Relaxed structures: Pm-3m MgAg(111) on Fd-3m LaRu2(111)

4 cells of MgAg(111) on 3 of LaRu2(111), with [1-10] along [1-21]; the film is strained by +0.9% and +0.9% in the plane and −0.2% along its normal. The learned potential PET-MAD placed the film on the substrate, for up to three pairs of terminations. DFT then relaxed up to 6 Å on each side of the interface, with the rest of the substrate held and the rest of the film rigid, and the same atoms of each slab alone.

The interface (28 Ag, 18 La, 28 Mg and 36 Ru atoms), relaxed in r2SCAN+rVV10:
110
Lattice="0 9.3785 0 -8.122 -4.6892 0 0 0 40.32" pbc="T T F"
La -5.418 -0.004 7.344
La -2.711 4.685 7.344
La -0.004 9.374 7.344
Ru -6.75 -2.367 8.852
Ru -2.713 0.001 8.855
Ru -6.774 2.333 8.855
Ru -4.043 2.322 8.852
Ru -1.36 2.333 8.855
Ru -5.42 4.69 8.855
Ru -0.005 4.69 8.855
Ru -4.067 7.023 8.855
Ru -1.336 7.012 8.852
La -5.427 -0.005 10.597
La -0.012 -0.004 10.597
La -2.719 4.685 10.597
Ru -2.719 -1.567 11.039
Ru -5.426 3.122 11.039
Ru -0.011 3.122 11.039
La -5.422 -3.129 11.676
La -2.714 1.561 11.676
La -0.007 6.25 11.676
Ru -6.768 -0.781 13.314
Ru -4.061 -0.781 13.314
Ru -1.354 -0.781 13.314
Ru -5.415 1.563 13.314
Ru 0 1.563 13.314
Ru -6.768 3.908 13.314
Ru -4.061 3.908 13.314
Ru -1.354 3.908 13.314
Ru -2.707 6.252 13.314
La -5.472 -3.131 14.948
La -8.109 1.559 14.973
La -2.74 1.595 14.97
Ru -5.514 0.039 15.476
Ru -2.663 4.784 15.489
Ru -0.047 9.291 15.476
La -2.826 -1.494 15.98
La -0.037 3.019 16.128
La -5.422 3.124 16.12
Ru -4.12 5.345 17.6
Ru -1.343 5.421 17.645
Ru -0.007 8.081 17.744
Ru -6.504 0.612 17.803
Ru -2.795 3.127 17.768
Ru -5.532 -1.591 17.86
Ru -1.39 0.772 17.866
Ru -6.686 5.444 17.943
Ru -4.037 0.916 17.977
La -2.801 7.754 19.112
Ru -7.979 1.612 19.441
La -0.112 3.128 19.602
La -5.455 3.15 19.863
Mg -2.876 4.743 19.858
Ru -5.404 6.184 19.911
Ru -2.788 1.575 20.038
Mg -0.265 -0.016 20.274
Mg -5.254 -0.235 20.468
Mg -1.24 6.25 21.648
Ag -2.55 -0.583 22.063
Ag -6.827 -3.289 22.203
Ag -6.765 1.317 22.154
Ag -2.517 3.603 22.198
Mg -4.069 6.172 22.574
Mg -4.072 1.499 22.898
Mg -7.984 3.73 23.149
Mg -8.032 -0.912 23.172
Ag -5.308 -0.925 23.828
Ag -1.287 1.421 23.839
Ag -5.293 3.857 23.891
Ag -1.332 6.046 24.213
Mg -2.651 -0.91 24.876
Mg -6.66 1.442 24.932
Mg -6.724 -3.245 24.962
Mg -2.664 3.718 24.95
Ag -4.008 6.108 25.665
Ag -3.972 1.398 25.855
Ag -8.083 3.774 25.922
Ag -8.067 -0.905 25.954
Mg -5.347 -0.9 26.809
Mg -1.286 1.445 26.809
Mg -5.347 3.789 26.809
Mg -1.286 6.134 26.809
Ag -6.7 -3.244 27.756
Ag -2.639 -0.9 27.756
Ag -6.7 1.445 27.756
Ag -2.639 3.79 27.756
Mg -8.054 -0.901 28.741
Mg -3.993 1.444 28.741
Mg -8.054 3.789 28.741
Mg -3.993 6.133 28.741
Ag -5.347 -0.9 29.605
Ag -1.286 1.444 29.605
Ag -5.347 3.789 29.605
Ag -1.286 6.134 29.605
Mg -6.7 -3.244 30.497
Mg -2.639 -0.899 30.497
Mg -6.7 1.445 30.497
Mg -2.639 3.79 30.497
Ag -8.052 -0.895 31.702
Ag -3.991 1.449 31.702
Ag -8.052 3.794 31.702
Ag -3.991 6.139 31.702
Mg -5.344 -0.896 32.44
Mg -1.283 1.449 32.44
Mg -5.344 3.793 32.44
Mg -1.283 6.138 32.44
Ag -6.696 -3.24 33.116
Ag -2.635 -0.896 33.116
Ag -6.696 1.449 33.116
Ag -2.635 3.793 33.116

The strained slab of Pm-3m MgAg(111) alone (28 Ag and 28 Mg atoms), relaxed in r2SCAN+rVV10:
56
Lattice="0 9.3785 0 -8.122 -4.6892 0 0 0 25.6" pbc="T T F"
Mg -5.428 -0.908 6.881
Mg -1.367 1.436 6.881
Mg -5.428 3.781 6.881
Mg -1.367 6.126 6.881
Ag -6.79 -3.269 7.769
Ag -2.73 -0.924 7.768
Ag -6.791 1.421 7.769
Ag -2.73 3.765 7.769
Mg -4.084 1.42 8.565
Mg -0.023 3.765 8.565
Mg -4.083 6.109 8.565
Mg -0.023 8.454 8.565
Ag -5.433 -0.918 9.655
Ag -1.373 1.428 9.655
Ag -5.434 3.772 9.655
Ag -1.371 6.116 9.655
Mg -6.793 -3.271 10.541
Mg -2.731 -0.927 10.541
Mg -6.792 1.418 10.542
Mg -2.732 3.763 10.541
Ag -4.092 1.404 11.435
Ag -0.033 3.749 11.435
Ag -4.094 6.094 11.435
Ag -0.032 8.438 11.435
Mg -5.438 -0.925 12.435
Mg -1.377 1.42 12.435
Mg -5.438 3.764 12.435
Mg -1.377 6.109 12.435
Ag -6.792 -3.269 13.382
Ag -2.731 -0.925 13.382
Ag -6.792 1.42 13.382
Ag -2.731 3.764 13.382
Mg -4.085 1.419 14.368
Mg -0.024 3.764 14.368
Mg -4.085 6.108 14.368
Mg -0.024 8.453 14.368
Ag -5.438 -0.925 15.231
Ag -1.377 1.419 15.231
Ag -5.438 3.764 15.231
Ag -1.377 6.109 15.231
Mg -6.792 -3.269 16.124
Mg -2.731 -0.924 16.124
Mg -6.792 1.42 16.124
Mg -2.731 3.765 16.124
Ag -4.082 1.424 17.328
Ag -0.021 3.769 17.328
Ag -4.082 6.114 17.328
Ag -0.021 8.458 17.328
Mg -5.435 -0.921 18.066
Mg -1.374 1.424 18.066
Mg -5.435 3.768 18.066
Mg -1.374 6.113 18.066
Ag -6.787 -3.266 18.742
Ag -2.726 -0.921 18.742
Ag -6.787 1.424 18.742
Ag -2.726 3.768 18.742

The interface (28 Ag, 18 La, 28 Mg and 36 Ru atoms), relaxed in r2SCAN+rVV10:
110
Lattice="0 9.3785 0 -8.122 -4.6892 0 0 0 40.32" pbc="T T F"
La -5.418 -0.004 7.191
La -2.711 4.685 7.191
La -0.004 9.374 7.191
Ru -6.75 -2.367 8.7
Ru -2.713 0.001 8.703
Ru -6.774 2.333 8.703
Ru -4.043 2.322 8.7
Ru -1.36 2.333 8.703
Ru -5.42 4.69 8.703
Ru -0.005 4.69 8.703
Ru -4.067 7.023 8.703
Ru -1.336 7.012 8.7
La -5.427 -0.005 10.445
La -0.012 -0.004 10.445
La -2.719 4.685 10.445
Ru -2.719 -1.567 10.887
Ru -5.426 3.122 10.887
Ru -0.011 3.122 10.887
La -5.422 -3.129 11.524
La -2.714 1.561 11.524
La -0.007 6.25 11.524
Ru -6.768 -0.781 13.161
Ru -4.061 -0.781 13.161
Ru -1.354 -0.781 13.161
Ru -5.415 1.563 13.161
Ru 0 1.563 13.161
Ru -6.768 3.908 13.161
Ru -4.061 3.908 13.161
Ru -1.354 3.908 13.161
Ru -2.707 6.252 13.161
La -5.41 -3.07 14.825
La -2.662 1.593 14.8
La -0.037 6.275 14.825
Ru -5.314 0.106 15.268
Ru -0.071 0.075 15.305
Ru -2.707 4.642 15.35
La -5.485 3.252 15.834
La -8.046 -1.467 16.015
La -2.685 7.767 15.992
Ru -4.239 0.68 17.47
Ru -6.782 0.83 17.526
Ru -2.654 3.27 17.518
Ru -1.018 0.655 17.632
Ru -6.763 -3.719 17.731
Ru -0.056 7.803 17.746
Ru -5.324 -1.615 17.82
Ru -1.494 5.505 17.84
Ru -3.968 5.635 17.782
La -5.407 3.234 19
Ru -2.603 1.557 19.183
La -8.105 -1.475 19.647
La -2.718 -1.445 19.65
Ru -8.116 1.575 19.665
Ag -5.543 0.209 19.88
Ru -5.432 -2.993 19.959
Ag -7.854 4.618 20.347
Ag -2.858 4.67 20.259
Ag -4.007 1.775 21.457
Mg -1.459 1.308 21.975
Mg -5.246 4.285 21.995
Mg -5.28 -1.024 22.127
Mg -1.304 6.126 22.092
Ag -6.684 1.574 22.248
Ag -6.927 -3.131 22.684
Ag -2.617 3.754 22.958
Ag -2.673 -0.866 23.131
Mg -8.009 3.797 23.688
Mg -8.01 -0.76 23.802
Mg -3.998 6.207 23.878
Mg -4.089 1.493 24.034
Ag -1.269 1.521 24.755
Ag -5.363 3.902 24.797
Ag -5.34 -0.852 24.904
Ag -1.333 6.24 24.858
Mg -6.743 1.534 25.641
Mg -6.734 -3.174 25.656
Mg -2.64 3.868 25.743
Mg -2.628 -0.8 25.829
Ag -8.068 -0.807 26.699
Ag -4.007 1.537 26.699
Ag -8.068 3.882 26.699
Ag -4.007 6.226 26.699
Mg -5.36 -0.807 27.646
Mg -1.299 1.537 27.646
Mg -5.36 3.882 27.646
Mg -1.299 6.226 27.646
Ag -6.715 -3.153 28.585
Ag -2.655 -0.808 28.585
Ag -6.715 1.536 28.585
Ag -2.655 3.881 28.585
Mg -8.069 -0.808 29.495
Mg -4.008 1.537 29.495
Mg -8.069 3.881 29.495
Mg -4.008 6.226 29.495
Ag -5.362 -0.808 30.439
Ag -1.301 1.537 30.439
Ag -5.362 3.882 30.439
Ag -1.301 6.226 30.439
Mg -6.713 -3.151 31.441
Mg -2.652 -0.807 31.441
Mg -6.713 1.538 31.441
Mg -2.652 3.882 31.441
Ag -8.063 -0.806 32.264
Ag -4.002 1.539 32.264
Ag -8.063 3.883 32.264
Ag -4.002 6.228 32.264
Mg -5.359 -0.804 33.208
Mg -1.298 1.541 33.208
Mg -5.359 3.885 33.208
Mg -1.298 6.23 33.208

The strained slab of Pm-3m MgAg(111) alone (28 Ag and 28 Mg atoms), relaxed in r2SCAN+rVV10:
56
Lattice="0 9.3785 0 -8.122 -4.6892 0 0 0 25.6" pbc="T T F"
Ag -7.991 -0.919 6.857
Ag -3.93 1.426 6.857
Ag -7.991 3.771 6.857
Ag -3.93 6.115 6.857
Mg -5.285 -0.92 7.499
Mg -1.224 1.425 7.499
Mg -5.285 3.77 7.499
Mg -1.224 6.114 7.499
Ag -6.648 -3.281 8.256
Ag -2.587 -0.936 8.256
Ag -6.648 1.409 8.256
Ag -2.587 3.753 8.256
Mg -7.989 -0.915 9.479
Mg -3.928 1.429 9.479
Mg -7.989 3.774 9.479
Mg -3.928 6.118 9.479
Ag -5.277 -0.906 10.355
Ag -1.216 1.438 10.355
Ag -5.277 3.783 10.355
Ag -1.216 6.128 10.355
Mg -6.634 -3.257 11.212
Mg -2.573 -0.913 11.212
Mg -6.634 1.432 11.212
Mg -2.573 3.776 11.212
Ag -7.991 -0.917 12.226
Ag -3.93 1.427 12.226
Ag -7.991 3.772 12.226
Ag -3.93 6.117 12.226
Mg -5.283 -0.917 13.172
Mg -1.222 1.427 13.172
Mg -5.283 3.772 13.172
Mg -1.222 6.117 13.172
Ag -6.638 -3.263 14.111
Ag -2.578 -0.918 14.111
Ag -6.638 1.427 14.111
Ag -2.578 3.771 14.111
Mg -7.992 -0.918 15.021
Mg -3.931 1.427 15.021
Mg -7.992 3.771 15.021
Mg -3.931 6.116 15.021
Ag -5.285 -0.918 15.966
Ag -1.224 1.427 15.966
Ag -5.285 3.772 15.966
Ag -1.224 6.116 15.966
Mg -6.636 -3.261 16.967
Mg -2.575 -0.917 16.967
Mg -6.636 1.428 16.967
Mg -2.575 3.773 16.967
Ag -7.986 -0.916 17.791
Ag -3.925 1.429 17.791
Ag -7.986 3.774 17.791
Ag -3.925 6.118 17.791
Mg -5.282 -0.914 18.734
Mg -1.221 1.431 18.734
Mg -5.282 3.776 18.734
Mg -1.221 6.12 18.734

The interface (28 Ag, 18 La, 28 Mg and 36 Ru atoms), relaxed in r2SCAN+rVV10:
110
Lattice="0 9.3785 0 -8.122 -4.6892 0 0 0 40.32" pbc="T T F"
Ru -8.101 -1.575 7.439
La -8.118 1.558 7.412
La -2.703 1.558 7.412
Ru -5.393 3.115 7.439
La -5.41 6.247 7.412
Ru -2.686 7.804 7.439
Ru -6.669 -0.725 9.193
Ru -4.145 -0.737 9.193
Ru -1.254 -0.725 9.193
Ru -5.418 1.444 9.186
Ru -0.003 1.444 9.186
Ru -6.852 3.952 9.193
Ru -3.961 3.965 9.193
Ru -1.438 3.952 9.193
Ru -2.711 6.133 9.186
La -2.709 1.56 10.869
La -5.417 6.25 10.869
La -0.002 6.25 10.869
Ru -5.415 -0.007 11.564
Ru -2.707 4.682 11.564
Ru 0 9.372 11.564
La -5.416 3.12 11.957
La -0.001 3.12 11.957
La -2.708 7.81 11.957
Ru -6.768 -3.908 13.681
Ru -5.415 -1.563 13.681
Ru -6.768 0.782 13.681
Ru -4.061 0.781 13.681
Ru -1.354 0.781 13.681
Ru -2.707 3.126 13.681
Ru -4.061 5.471 13.681
Ru -1.354 5.471 13.681
Ru 0 7.815 13.681
La -2.716 -1.55 15.229
La -5.422 3.138 15.225
La -0.006 3.137 15.243
Ru -5.431 -3.105 16.061
Ru -2.713 1.587 16.064
Ru -0.017 6.263 16.065
La -5.418 0.017 16.389
La -0.021 0.008 16.385
La -2.729 4.724 16.387
Ru -6.844 -2.307 18.137
Ru -4.032 -2.29 18.13
Ru -2.726 -0.037 18.118
Ru -6.726 2.382 18.093
Ru -4.131 2.412 18.094
Ru -1.332 2.421 18.128
Ru -5.452 4.651 18.094
Ru -0.007 4.651 18.127
Ru -1.427 7.093 18.132
La -5.386 -0.003 19.596
La -0.069 -0.003 19.595
La -2.733 4.777 19.598
Mg -8.052 1.643 20.309
Mg -2.821 1.639 20.305
Mg -5.432 6.169 20.321
Ag -5.435 3.153 20.677
Mg -0.022 3.152 20.766
Mg -2.728 -1.532 21.414
Ag -5.554 -1.517 22.354
Ag -1.321 0.896 22.351
Ag -1.326 5.397 22.354
Mg -6.655 1.009 22.933
Mg -2.965 3.182 22.944
Mg -6.705 5.298 22.945
Ag -3.924 0.538 23.601
Ag -3.931 5.795 23.581
Ag -0.358 7.843 23.611
Ag -0.032 3.15 23.842
Mg -5.452 3.155 24.81
Mg -5.465 -1.521 24.969
Mg -1.376 0.82 24.968
Mg -1.397 5.485 24.968
Ag -2.746 -1.535 25.632
Ag -6.798 -3.883 25.777
Ag -6.824 0.821 25.768
Ag -2.764 3.134 25.78
Mg -4.096 0.826 26.699
Mg -0.035 3.17 26.699
Mg -4.096 5.515 26.699
Mg -0.035 7.859 26.699
Ag -5.45 -1.519 27.646
Ag -1.389 0.826 27.646
Ag -5.45 3.17 27.646
Ag -1.389 5.515 27.646
Mg -6.804 -3.865 28.631
Mg -2.743 -1.52 28.631
Mg -6.804 0.825 28.631
Mg -2.743 3.169 28.631
Ag -4.096 0.825 29.495
Ag -0.036 3.17 29.495
Ag -4.096 5.514 29.495
Ag -0.036 7.859 29.495
Mg -5.45 -1.518 30.387
Mg -1.389 0.826 30.387
Mg -5.45 3.171 30.387
Mg -1.389 5.515 30.387
Ag -6.801 -3.859 31.592
Ag -2.74 -1.515 31.592
Ag -6.801 0.83 31.592
Ag -2.74 3.175 31.592
Mg -4.093 0.83 32.33
Mg -0.032 3.174 32.33
Mg -4.093 5.519 32.33
Mg -0.032 7.863 32.33
Ag -5.445 -1.515 33.006
Ag -1.384 0.829 33.006
Ag -5.445 3.174 33.006
Ag -1.384 5.519 33.006
